Relaxed structures from a DFT study of these cases:
- Mo(CO)6 adsorbed on a full inhibitor layer of (dimethylamino)dimethyl(octyl)silane (bound by SiMe2(nOct)(NMe2) + H* → SiC10H23* + C2H7N; 2.7 per nm²) on amorphous Al2O3 with 7.2 OH per nm²
- the reaction Mo(CO)6 → Mo(CO)5* + CO at a full inhibitor layer of (dimethylamino)dimethyl(octyl)silane (bound by SiMe2(nOct)(NMe2) + H* → SiC10H23* + C2H7N; 2.7 per nm²) on amorphous Al2O3 with 7.2 OH per nm²
- Mo(CO)6 adsorbed on a full inhibitor layer of (dimethylamino)dimethyl(octyl)silane (bound by SiMe2(nOct)(NMe2) + H* → SiC10H23* + C2H7N; 2.7 per nm²), less one molecule per cell, on amorphous Al2O3 with 7.2 OH per nm²
- the reaction Mo(CO)6 → Mo(CO)5* + CO at a full inhibitor layer of (dimethylamino)dimethyl(octyl)silane (bound by SiMe2(nOct)(NMe2) + H* → SiC10H23* + C2H7N; 2.7 per nm²), less one molecule per cell, on amorphous Al2O3 with 7.2 OH per nm²

They can include metastable forms and reference structures, such as a clean host or a free molecule. Learned potentials proposed many of the starting structures, and made any amorphous part.

A slab (Al36C20H58O61Si2), relaxed in r2SCAN+rVV10 with the first 52 atoms held:
177
Lattice="10.3634 0 0 -0.0736 10.699 0 0 0 32.5" pbc="T T F"
H 0.559 4.656 6
H 9.607 0.713 6.199
H 5.632 10.403 6.731
O 0.467 5.129 6.829
O 9.748 10.666 6.761
H 9.216 6.821 7.071
O 5.081 10.394 7.52
H 5.85 3.325 7.611
H 1.074 0.032 7.696
O 8.667 6.339 7.703
O 9.895 2.857 7.856
O 7.309 9.059 7.923
O 7.394 1.112 8.008
O 5.21 2.731 8.013
O 2.407 3.369 8.13
Al 9.449 4.684 8.081
Al 1.776 5.05 8.104
O 2.843 6.349 8.106
Al 8.641 10.293 8.097
O 1.708 0.529 8.281
Al 1.059 2.227 8.485
Al 5.694 1.061 8.626
O 7.882 4.029 8.639
O 9.609 8.793 8.656
Al 8.473 2.212 8.85
Al 5.698 9.097 8.78
Al 8.071 7.672 8.858
O 3.776 9.044 9.201
Al 3.864 3.176 9.336
O 0.419 4.942 9.326
O 9.387 0.712 9.424
Al 3.141 7.388 9.432
O 4.031 1.361 9.509
O 6.329 7.542 9.528
Al 2.936 10.63 9.5
O 5.972 10.427 9.972
Al 6.879 4.149 10.114
O 0.801 2.328 10.245
O 5.134 4.168 10.174
Al 10.305 8.272 10.16
O 1.593 7.613 10.329
O 9.011 7.104 10.36
O 7.605 2.534 10.503
O 2.728 4.054 10.619
Al 0.226 0.58 10.739
O 4.096 6.629 10.674
Al 0.954 4.024 10.781
O 1.936 10.629 10.955
O 7.274 5.504 11.122
Al 5.875 6.843 11.183
O 9.971 9.604 11.252
Al 4.009 4.947 11.604
Al 5.884 10.122 11.641
Al 8.889 5.93 11.701
O 10.055 4.546 11.953
Al 8.013 1.815 12.088
Al 1.996 7.276 12.089
O 9.742 1.324 12.213
O 6.373 8.452 12.185
O 4.387 10.529 12.507
O 6.887 0.55 12.579
O 2.472 5.651 12.561
O 5.236 5.966 12.613
O 0.279 7.436 12.68
Al 2.55 10.393 12.697
O 4.513 3.562 12.763
Al 10.092 9.131 12.896
O 2.736 8.539 13.081
O 7.63 3.116 13.181
O 2.305 1.425 13.33
O 8.617 5.932 13.511
O 0.875 10.224 13.542
Al 0.395 1.205 13.714
Al 3.489 2.592 13.829
Al 6.01 3.335 13.778
Al 9.676 4.369 13.813
Al 7.071 8.514 13.86
Al 5.345 0.239 14.042
O 8.818 8.627 13.963
O 0.297 2.913 14.348
Al 2.266 5.361 14.306
Al 5.134 6.141 14.316
O 5.066 1.913 14.502
O 0.548 5.515 14.536
Al 9.967 7.046 14.464
H 1.24 3.254 14.668
O 2.618 3.744 14.787
O 6.499 7.148 14.776
O 6.612 9.99 14.788
O 9.396 0.917 14.933
O 6.047 4.717 14.903
O 3.497 6.573 14.85
O 3.861 9.999 14.921
Al 2.847 8.327 14.964
Al 7.642 5.63 15.104
O 1 8.035 15.22
O 8.651 4.139 15.339
Al 8.035 10.654 15.665
Al 9.163 2.519 15.851
O 8.859 6.75 15.941
H 3.822 10.178 15.873
H 0.923 8.116 16.18
H 8.568 7.598 16.341
O 7.603 1.567 16.367
O 3.003 8.475 16.741
O 8.441 9.402 16.797
H 2.834 1.756 16.99
H 6.951 1.788 17.033
H 5.865 7.041 17.044
H 4.449 6.007 17.113
O 10.153 2.555 17.229
H 5.766 9.78 17.318
H 6.091 4.297 17.541
H 9.025 9.603 17.532
H 2.811 3.399 17.612
C 5.056 6.704 17.704
C 2.591 2.36 17.87
H 7.489 5.292 17.944
H 0.783 10.36 17.909
Si 3.986 8.22 18.014
C 5.109 9.717 18.191
H 4.534 10.646 18.27
Si 0.812 2.106 18.392
C 6.592 4.818 18.369
H 3.261 2.059 18.68
C 0.6 0.282 18.775
H 5.471 2.371 18.937
H 9.742 4.701 18.927
C 5.659 5.924 18.873
H 7.848 3.193 19.02
H 9.938 0.064 19.092
H 5.757 9.651 19.07
H 1.073 5.035 19.174
C 7.016 3.791 19.415
H 4.853 5.489 19.472
H 6.219 6.586 19.546
H 2.447 7.029 19.543
C 3.011 7.964 19.586
H 1.182 10.678 19.595
C 0.19 4.593 19.655
C 5.885 2.858 19.831
H 2.3 8.772 19.767
C 0.432 3.105 19.929
H 8.929 6.871 20.053
H 0.259 7.322 20.096
H 5.058 3.437 20.258
H 7.413 4.306 20.299
H 7.053 1.13 20.356
H 9.9 2.682 20.406
H 3.68 7.904 20.45
H 4.587 0.542 20.528
H 1.24 2.984 20.663
C 9.833 6.829 20.675
C 6.314 1.792 20.829
C 10.224 5.377 20.918
H 8.68 9.344 21.107
H 0.056 9.453 21.273
C 5.156 0.959 21.366
H 9.414 4.867 21.456
H 0.727 5.349 21.591
H 6.831 2.271 21.669
H 6.208 9.843 21.746
C 9.513 9.104 21.781
H 4.465 1.616 21.907
C 9.614 7.598 21.972
H 8.726 1.016 22.18
C 5.545 10.531 22.279
H 0.098 0.974 22.464
H 8.716 7.223 22.479
H 0.089 7.39 22.649
H 4.705 9.951 22.666
C 9.494 0.682 22.88
H 6.177 0.225 23.133
C 9.35 9.875 23.085
H 8.398 9.602 23.553
H 9.354 1.229 23.815
H 10.134 9.562 23.783
